Relaxed structures: In0.375Al0.625As/AlAs0.75Sb0.25 on InP(001)

Each layer is strained to the substrate's lattice, and an alloy is one quasirandom cell.

A superlattice of the two layers (Al39As42In9Sb6), relaxed in r2SCAN:
96
Lattice="8.3226 0 0 0 8.3226 0 0 0 34.3237" pbc="T T T"
Al 8.319 4.187 0.579
Al 4.142 0.059 0.72
Al 4.167 4.097 0.659
In 0.026 8.292 0.67
As 2.066 4.247 1.981
As 6.26 4.243 1.986
As 6.147 8.238 2.125
As 2.183 8.242 2.168
In 6.232 2.12 3.543
Al 2.113 6.192 3.521
Al 6.211 6.2 3.51
In 2.094 2.136 3.555
As 8.321 6.228 4.837
As 4.165 6.116 4.948
As 8.321 2.08 5.067
As 4.166 2.188 5.132
In -0.001 4.213 6.533
Al 4.165 4.194 6.512
In 0.001 8.258 6.523
In 4.162 8.275 6.504
As 2.197 4.179 7.995
As 6.128 4.179 7.994
As 2.087 8.312 8.109
As 6.238 8.312 8.108
Al 2.116 2.118 9.396
Al 6.21 2.119 9.393
Al 2.118 6.212 9.394
Al 6.208 6.21 9.39
As -0.001 2.204 10.711
As -0.001 6.119 10.662
As 4.165 2.09 10.832
As 4.166 6.236 10.785
In 8.311 8.296 12.129
Al 0.002 4.193 12.178
Al 4.162 4.195 12.186
Al 4.172 8.292 12.164
As 2.083 4.262 13.548
As 6.242 4.266 13.545
As 2.175 8.22 13.572
As 6.147 8.226 13.617
In 2.114 2.071 15.014
In 6.213 2.103 15.044
Al 2.096 6.251 15.029
Al 6.226 6.229 15.053
As 0.012 6.264 16.414
As 0.015 2.061 16.55
As 4.148 6.247 16.457
As 4.15 2.075 16.643
Al 0.086 4.176 17.791
Al 4.07 4.202 17.872
Al 4.164 8.284 17.926
Al 8.321 8.311 17.873
As 6.268 0 19.303
As 2.047 4.161 19.269
Sb 6.27 4.169 19.32
As 2.058 8.318 19.254
Al 1.986 6.247 20.606
Al 2.066 2.069 20.651
Al 6.253 1.983 20.803
Al 6.366 6.351 20.771
As 0.057 2.061 22.121
As 4.102 2.059 22.103
Sb 4.117 6.253 22.138
As 0.076 6.26 22.157
Al 0.125 0.011 23.527
Al 0.107 4.148 23.508
Al 4.033 0.105 23.602
Al 4.049 4.048 23.579
As 2.058 0.018 25.041
Sb 6.257 0.017 25.023
As 2.06 4.143 25.037
Sb 6.255 4.143 25.026
Al 2.062 2.064 26.425
Al 2.077 6.259 26.409
Al 6.255 2.078 26.626
Al 6.239 6.244 26.604
As 0.062 2.063 27.877
As 4.097 2.057 27.87
As 0.058 6.261 27.889
As 4.097 6.267 27.88
Al 0.122 4.14 29.201
Al 4.03 4.155 29.194
Al 0.035 0.026 29.281
Al 4.122 0.008 29.299
As 6.256 0.041 30.641
Sb 6.235 4.134 30.626
As 2.063 0.029 30.704
As 2.078 4.129 30.683
Al 2.001 6.234 31.993
Al 6.334 6.342 32.04
Al 2.086 2.083 32.129
Al 6.229 1.997 32.178
As 0.016 6.172 33.431
As 0.009 2.145 33.502
Sb 4.154 6.265 33.497
As 4.146 2.054 33.577
